Relaxed structures from a DFT study of a Si vacancy near the interface of HfO2/SiO2 on Si0.75Ge0.25(001) strained to Si

They can include metastable forms and reference structures, such as a clean host or a free molecule. Learned potentials proposed many of the starting structures, and made any amorphous part.

A periodic cell (Ge44H8Hf66O260Si199), relaxed in HSE06:
577
Lattice="10.8885 10.8885 0 -10.8885 10.8885 0 1.0626 -0.3853 38.1647" pbc="T T T"
O -2.582 8.126 0.145
O -8.059 13.646 0.101
O 2.839 13.648 0.095
O -2.579 19.022 0.149
Si -1.423 9.262 0.21
Si -6.856 14.741 0.237
Si 4.039 14.746 0.232
Si -1.418 20.156 0.212
Si 1.583 1.74 0.339
Si 1.988 7.058 0.298
Si -6.831 9.387 0.289
Si 4.059 9.387 0.283
Si 1.593 12.632 0.334
Si 1.992 17.948 0.298
Si -3.694 6.978 0.406
Si -3.689 17.872 0.41
Si -1.765 3.56 0.495
Si -3.404 12.682 0.508
Si 7.486 12.683 0.5
Si -1.763 14.448 0.503
Si 0.234 8.134 1.507
Ge 2.82 10.943 1.549
Si 0.239 19.026 1.508
Si 3.047 5.5 1.644
Ge -5.313 8.176 1.636
Ge 5.577 8.183 1.635
Ge -8.076 10.939 1.552
Si -2.391 10.927 1.644
Si 8.497 10.934 1.644
Si -5.227 13.658 1.624
Si 5.668 13.662 1.618
Si 3.056 16.389 1.642
Ge -2.602 5.378 1.736
Ge -2.594 16.273 1.741
Ge 0.047 2.753 1.77
Ge 0.057 13.641 1.767
Si -1.094 6.775 2.949
Si -6.609 12.254 2.938
Si 4.289 12.262 2.933
Ge 1.531 4.212 3.001
Si -9.386 9.522 2.979
Si 1.505 9.523 2.967
Ge -3.887 9.605 2.977
Ge 7 9.616 2.976
Ge 1.543 15.1 2.998
Si -1.085 17.674 2.956
Si -3.99 4.091 3.143
Si -6.565 6.797 3.112
Si 4.317 6.805 3.105
Si -3.99 14.982 3.137
Si -1.142 1.293 3.18
Si -1.132 12.174 3.17
Ge -2.501 8.136 4.34
Ge -7.978 13.616 4.349
Ge 2.927 13.621 4.35
Ge -2.496 19.044 4.339
Si -2.564 2.715 4.437
Si 0.168 5.504 4.436
Si -7.991 8.194 4.369
Si 2.893 8.203 4.364
Si -5.296 10.922 4.373
Si 5.597 10.938 4.377
Si -2.556 13.599 4.415
Si 0.186 16.394 4.434
Si -5.254 5.468 4.524
Si 5.629 5.475 4.509
Si -10.651 10.844 4.473
Si 0.248 10.838 4.468
Si 1.533 6.861 5.735
Si -1.16 9.5 5.749
Si -3.928 12.25 5.733
Si 1.565 1.368 5.802
Si -1.181 4.099 5.79
Si 4.234 4.104 5.765
Si -3.861 6.821 5.834
Si 7.024 6.834 5.809
Si -6.622 9.542 5.766
Si 9.721 9.519 5.77
Si 4.262 9.561 5.756
Si 1.586 12.252 5.79
Si 6.953 12.258 5.764
Si -1.169 14.98 5.764
Si 4.243 14.988 5.789
Si 1.552 17.738 5.751
Ge 2.864 5.478 7.125
Si 5.636 8.21 7.138
Ge -2.55 10.865 7.098
Ge 8.336 10.886 7.143
Ge -5.295 13.604 7.115
Si 0.208 13.618 7.131
Si -2.498 16.358 7.148
Si 0.184 2.732 7.162
Si -2.497 5.472 7.2
Si -5.253 8.187 7.167
Ge 0.162 8.152 7.172
Si -7.948 10.925 7.156
Si 2.949 10.933 7.174
Ge 5.587 13.604 7.165
Ge 2.887 16.366 7.165
Ge 0.168 19.04 7.161
Si -1.172 1.367 8.53
Si 1.516 4.114 8.537
Si 4.268 6.839 8.472
Si -3.894 9.531 8.545
Ge -9.342 9.57 8.542
Ge 1.545 9.574 8.547
Si -1.143 12.221 8.451
Ge -3.909 15.004 8.505
Si 1.522 14.983 8.544
Ge -3.916 4.115 8.563
Si -6.596 6.818 8.551
Si -1.174 6.812 8.619
Si 6.975 9.531 8.562
Si -6.616 12.259 8.556
Si 4.264 12.257 8.612
Si -1.185 17.685 8.572
Si 5.57 5.491 9.841
Ge -2.518 13.538 9.843
Si 2.928 2.791 9.866
Ge 2.942 8.166 9.939
Si 8.341 8.168 9.923
Si -5.224 10.915 9.898
Si 0.123 10.903 9.91
Si 11.017 10.889 9.916
Si 2.906 13.68 9.93
Si 0.182 16.341 9.925
Si -5.288 5.472 9.959
Si 0.207 5.458 9.966
Ge -7.956 8.18 9.966
Si -2.547 8.204 9.957
Si 5.665 10.905 9.956
Ge 8.335 13.572 9.97
Si 1.548 1.403 11.117
Si 6.918 6.799 11.203
Si 1.499 12.29 11.169
Si -1.214 14.95 11.194
Si -1.206 4.123 11.275
Si 4.297 4.142 11.279
Si -3.928 6.839 11.283
Si 4.337 9.537 11.291
Si 9.66 9.534 11.338
Si -6.524 9.572 11.277
Si -3.88 12.238 11.317
Si 1.517 17.691 11.329
Si 1.578 6.808 11.356
Si -1.216 9.581 11.368
Si 6.979 12.208 11.432
Si 4.274 15.008 11.375
Ge 0.159 2.672 12.519
Ge 2.914 10.972 12.514
Ge -7.889 11.053 12.501
Ge -2.831 16.077 12.515
Ge 0.106 13.575 12.576
Si -5.033 13.828 12.587
Ge -2.585 5.478 12.685
Si 3.027 5.522 12.72
Ge 5.656 8.136 12.716
Ge -5.217 8.207 12.749
Si 0.185 8.191 12.674
Si 2.944 16.445 12.719
Si 0.1 19.012 12.673
Si 8.322 10.821 12.835
Si -2.584 10.929 12.809
Si 5.627 13.614 12.777
Si -9.287 9.597 13.821
Ge 1.555 4.086 13.86
Si 1.588 9.599 13.901
Ge 1.517 14.998 13.903
Si 9.759 12.225 14.039
Si -6.459 12.387 14.007
Si -1.403 17.577 13.952
Si -1.176 6.86 14.059
Si 4.246 12.203 14.075
Si -1.322 12.408 14.124
Si 4.425 6.754 14.24
Si -6.682 6.956 14.193
Si 6.951 15.002 14.159
Ge 6.995 9.414 14.348
Ge -3.873 9.552 14.339
Si 0.562 0.222 15.238
Si 2.693 2.539 15.179
Si 0.008 5.222 15.201
Si 2.599 13.399 15.225
Si -0.068 16.152 15.192
Si -2.196 2.977 15.303
Si 3.265 8.696 15.338
Si -7.671 8.843 15.325
Si -5.848 10.509 15.345
Si 0.435 11.135 15.31
O -3.696 15.236 15.316
Si -5.072 5.783 15.447
Si 5.033 10.38 15.369
Si -2.42 14.162 15.462
O 1.676 1.348 15.644
Si 6.34 5.769 15.572
Si 8.024 7.556 15.602
Si -2.654 7.848 15.623
O 1.49 12.309 15.719
O -1.088 4.109 15.761
O -3.847 6.772 15.875
O -1.115 15.06 15.871
H 0.658 16.909 16.237
H 0.764 5.83 16.314
O 3.085 3.324 16.544
O 8.178 13.086 16.644
O 3.061 14.169 16.575
O 0.284 10.277 16.708
O -2.818 13.195 16.704
O 0.263 21.224 16.653
O 2.459 8.649 16.803
H 5.287 10.793 16.78
H -5.606 10.913 16.76
O 2.423 19.614 16.792
O 5.117 16.305 16.873
O 5.503 5.586 16.968
O -2.004 8.073 17.12
O -2.184 18.703 17.107
Si 1.204 20.318 17.629
Si 1.269 9.378 17.657
O 6.495 14.449 18.031
Si 2.62 3.442 18.085
Si 7.876 13.611 18.143
Si 2.606 14.254 18.121
O 1.091 4.023 18.206
O -0.846 5.925 18.167
O 1.089 14.858 18.242
O -0.8 16.78 18.222
Si 5.387 4.745 18.336
Si -3.035 13.615 18.25
O -4.422 14.442 18.299
Si 5.327 15.537 18.269
Si -1.167 18.347 18.335
O 0.202 19.21 18.259
Si -1.103 7.512 18.356
O 0.322 8.269 18.356
O -1.643 3.478 18.617
O 3.845 4.349 18.683
O -1.642 14.341 18.7
Si -0.371 4.501 18.793
O -9.003 10.329 18.795
O 1.966 10.265 18.817
O 2.684 12.782 18.751
O -8.185 12.869 18.757
O 3.846 15.087 18.779
Si -0.354 15.353 18.847
O -3.378 12.323 19.121
O 7.469 12.406 19.118
O -4.938 5.56 19.453
O 5.932 5.666 19.544
Si 2.064 11.633 19.68
Si -8.834 11.699 19.653
O -1.865 7.756 19.795
O -1.896 18.619 19.789
O 0.565 1.336 20.049
O -4.213 10.045 20.147
O 6.682 10.078 20.13
O 0.56 12.139 20.051
O -0.162 4.71 20.369
Si -3.341 11.397 20.426
Si 7.543 11.442 20.4
O -0.13 15.575 20.419
O -1.751 11.11 20.647
O 9.14 11.16 20.586
Si -4.504 5.176 20.967
O -7.97 11.475 20.995
O 2.923 11.451 21.029
Si -4.5 16.086 21.025
Si -0.493 1.046 21.208
O -3.063 4.522 21.244
Si -0.488 11.903 21.23
O -3.061 15.419 21.266
Si -1.689 7.984 21.392
Si -1.692 18.863 21.384
Hf -4.892 8.777 21.472
Hf 6.013 8.796 21.456
O -5.606 15.041 21.618
O 5.277 15.045 21.601
O -4.509 6.648 21.669
O 6.383 6.658 21.744
O 3.258 5.758 21.84
O -0.525 8.934 21.792
O -3.816 12.081 21.8
O 7.083 12.094 21.795
O 3.245 16.641 21.838
O -0.525 19.822 21.756
Hf -1.17 4.464 21.982
O -6.741 8.22 22.036
Hf -1.171 15.342 22.01
O -0.859 2.414 22.07
O 4.173 8.224 22.058
O -0.853 13.285 22.073
O -1.572 6.566 22.228
O -3.034 8.548 22.214
O 7.861 8.562 22.207
O -1.572 17.456 22.241
O 2.851 3.148 22.327
O 1.573 7.707 22.313
O 2.852 14.03 22.337
O 1.557 18.587 22.313
Si 3.887 4.366 22.368
Si 3.886 15.252 22.36
O 0.16 0.276 22.478
Si 3.03 7.188 22.541
O 0.182 11.161 22.505
Si 3.016 18.072 22.536
O 5.434 10.247 22.739
O -5.482 10.253 22.74
Hf -7.757 11.92 22.91
Hf 3.131 11.919 22.939
O 0.392 4.805 23.31
Hf 0.711 9.229 23.299
O 0.39 15.691 23.329
Hf 0.697 20.12 23.281
O -8.295 9.961 23.432
Hf -3.308 6.629 23.492
O 2.608 9.953 23.452
Hf -3.302 17.527 23.523
Hf -4.312 11.728 23.688
Hf 6.585 11.734 23.684
O -6.006 12.811 23.729
O 4.891 12.814 23.732
O 1.589 1.814 23.876
O 1.589 12.707 23.896
O 3.84 4.59 24.021
O -4.417 5.005 23.99
O 3.842 15.484 24.015
O -4.413 15.892 24.002
Hf -0.45 1.539 24.105
O -2.032 4.861 24.108
Hf -0.448 12.425 24.121
O -2.031 15.757 24.129
O 3.357 7.203 24.213
O -5.01 7.606 24.202
O -2.481 12.869 24.172
O 8.408 12.866 24.169
O 3.35 18.098 24.208
Hf 1.841 3.824 24.338
O 5.888 7.605 24.253
Hf -6.45 9.195 24.292
Hf 4.457 9.187 24.294
Hf 1.846 14.715 24.349
O 0.58 7.82 24.826
O 0.583 18.714 24.821
Hf -0.461 6.027 24.894
O -2.157 7.435 24.947
O -0.247 10.603 24.9
O 10.64 10.605 24.887
Hf -0.457 16.92 24.907
O -2.143 18.338 24.967
O -4.667 10.147 25.054
O 6.225 10.156 25.057
Hf 5.043 5.908 25.164
O -7.175 11.203 25.235
O 3.714 11.217 25.236
Hf -3.389 14.489 25.188
Hf 7.501 14.492 25.178
Hf 5.043 16.804 25.152
O 0.116 3.056 25.416
O 0.116 13.947 25.428
O 1.376 5.475 25.621
O 1.38 16.367 25.63
O -4.32 12.559 25.686
O 6.575 12.564 25.689
Hf -6.358 13.067 25.861
Hf 4.539 13.071 25.868
O 2.71 2.998 26.054
O 2.716 13.89 26.062
O -5.307 14.884 26.103
O 5.587 14.893 26.096
Hf 2.159 7.309 26.177
O -7.178 8.768 26.193
O 3.709 8.77 26.191
Hf 2.16 18.202 26.176
O -4.191 6.266 26.49
O 6.707 6.253 26.5
O 3.754 6.02 26.678
O -2.28 9.759 26.684
O 8.612 9.763 26.691
O 3.758 16.91 26.672
O -1.101 5.99 26.769
O -1.097 16.876 26.782
Hf -2.586 7.574 26.945
Hf 10.531 10.425 26.946
Hf -4.062 10.636 26.916
Hf 6.829 10.638 26.919
O 1.458 0.767 27.017
Hf 8.303 7.575 26.961
O 1.282 9.113 27.037
Hf -0.361 10.418 26.954
O 1.456 11.653 27.022
O 1.28 20.002 27.037
O -2.901 3.75 27.073
Hf -7.868 10.464 27.078
Hf 3.021 10.465 27.074
O -2.904 14.631 27.082
O -0.957 1.452 27.203
O -0.96 12.334 27.206
Hf 0.937 2.704 27.32
Hf 0.936 13.59 27.327
O -6.201 11.787 27.511
O 4.694 11.782 27.511
O -4.385 8.817 27.724
O 6.507 8.816 27.725
Hf -4.379 4.912 28.057
Hf -4.376 15.798 28.07
O 1.942 6.892 28.232
O -0.912 7.927 28.182
O 1.946 17.785 28.232
O -0.917 18.811 28.196
O -3.63 12.018 28.344
O 7.261 12.022 28.344
O -0.501 3.907 28.362
O -0.503 14.788 28.37
O 2.242 3.775 28.481
Hf -2.016 13.373 28.546
Hf 8.873 13.38 28.54
O 2.238 14.666 28.485
O -5.982 14.568 28.645
O 4.907 14.564 28.63
Hf 3.38 5.458 28.659
O -2.864 6.167 28.706
Hf 3.379 16.348 28.655
O -2.863 17.05 28.72
Hf -0.932 5.85 28.908
Hf -0.931 16.732 28.918
O -5.671 6.39 29.009
O 5.217 6.392 29.012
O -8.119 9.71 29.04
O 2.772 9.709 29.038
O -0.267 10.319 29.033
O 10.622 10.321 29.026
Hf 0.833 8.501 29.139
Hf 0.83 19.389 29.139
Hf -5.296 12.763 29.363
Hf 5.594 12.765 29.361
O 0.919 1.859 29.519
O 0.92 12.745 29.522
Hf -5.122 8.327 29.553
Hf 5.765 8.329 29.554
O -3.592 14.339 29.575
O 7.296 14.346 29.569
O -5.486 10.477 29.81
O 5.403 10.478 29.811
O -7.16 12.388 30.061
O 3.729 12.39 30.058
O 0.174 6.927 30.273
O 0.182 17.811 30.277
Hf 2.353 2.96 30.363
O -1.623 12.746 30.434
O 9.265 12.75 30.428
Hf 2.354 13.849 30.365
O 2.887 5.096 30.539
O -3.51 8.209 30.535
O 7.377 8.208 30.535
O 2.895 15.984 30.539
Hf -7.279 10.359 30.686
Hf 3.61 10.36 30.685
Hf 0.003 11.362 30.746
Hf 10.889 11.363 30.741
O -1.348 4.637 30.914
O -1.348 15.525 30.919
O 0.9 9.346 31.047
O 0.893 20.235 31.046
O -6.476 8.475 31.059
O 4.411 8.476 31.06
O -5.036 13.37 31.408
O 5.852 13.375 31.403
Hf -2.962 14.114 31.564
Hf 7.926 14.117 31.558
O 1.943 0.833 31.76
O 1.06 3.672 31.825
O 1.947 11.722 31.761
O 1.061 14.564 31.825
Si -0.308 4.481 32.128
Si -3.176 8.396 32.101
Si 7.712 8.396 32.1
Si -0.307 15.371 32.132
O 3.507 3.375 32.222
O -3.819 4.912 32.239
O 3.506 14.263 32.224
O -3.819 15.797 32.246
Hf 0.27 7.852 32.303
Hf 0.27 18.74 32.304
O 2.396 7.202 32.421
O -1.719 7.831 32.358
O -1.01 10.972 32.44
O 9.876 10.975 32.435
O 2.396 18.091 32.421
O -1.719 18.721 32.358
O -3.422 9.939 32.486
O 7.465 9.939 32.482
Hf 2.513 5.175 32.618
Hf 2.515 16.065 32.618
Si -6.063 13.474 32.674
Si 4.828 13.476 32.672
O 0.351 5.797 32.775
O -3.075 12.581 32.798
O 7.811 12.582 32.791
O 0.351 16.687 32.779
O -4.384 7.578 32.913
O 6.506 7.578 32.913
O -7.678 9.828 32.862
O 3.213 9.829 32.864
O -6.643 11.995 33.038
O 4.251 11.996 33.037
O 4.73 5.941 33.103
Hf -6.834 7.942 33.124
Hf 4.053 7.941 33.124
Si -2.477 11.122 33.09
Si 8.409 11.124 33.085
Si -8.15 11.35 33.15
O 4.729 16.83 33.1
O -1.12 3.572 33.234
Si -4.512 5.929 33.247
Si 2.743 11.351 33.151
O -1.118 14.459 33.238
Si 6.377 5.929 33.25
O -5.467 14.186 34.013
O 5.425 14.189 34.01
O 0.293 8.702 34.095
O 0.293 19.593 34.096
O 1.913 0.771 34.463
O 1.916 11.663 34.462
O 2.438 5.188 34.578
O 2.44 16.077 34.578
O -3.705 5.83 34.659
O -2.626 10.94 34.712
O 8.26 10.941 34.707
O -3.705 16.721 34.663
Si -0.911 3.416 34.894
Si -0.91 14.305 34.897
O 3.416 7.595 34.979
O 3.419 18.484 34.979
O 0.615 2.868 35.236
O 0.616 13.758 35.238
O -1.266 4.89 35.435
O -1.631 7.444 35.405
O -2.097 13.371 35.428
O 8.791 13.37 35.426
O -1.266 15.78 35.437
O -1.628 18.335 35.408
O 3.479 2.513 35.493
Si -0.137 8.12 35.526
O 3.482 13.407 35.49
Si -5.785 13.66 35.539
Si 5.105 13.664 35.535
Si -0.135 19.011 35.528
Si 1.948 1.939 35.595
Si -2.408 6.043 35.621
Si 2.438 6.436 35.599
Si 1.951 12.831 35.594
Si -2.406 16.934 35.625
Si 2.44 17.325 35.6
Si -3.088 12.112 35.721
Si 7.799 12.111 35.717
O -4.698 12.438 35.663
O 6.19 12.44 35.661
O 0.933 6.965 35.88
O 0.936 17.857 35.881
O -0.085 9.187 36.78
O -5.458 14.647 36.796
O 5.436 14.652 36.791
O -0.081 20.078 36.782
O 1.862 12.131 37.049
O 1.856 1.241 37.051
O 2.836 5.861 37.069
O -3.032 5.976 37.116
O 2.837 16.75 37.07
O -3.027 16.868 37.121
H -5.117 9.579 37.249
H 5.766 9.573 37.237
O 8.102 11.649 37.223
O -2.784 11.653 37.228
H -0.209 3.615 37.343
H -0.214 14.498 37.347
O -6.881 7.907 37.979
O 4.004 7.907 37.984
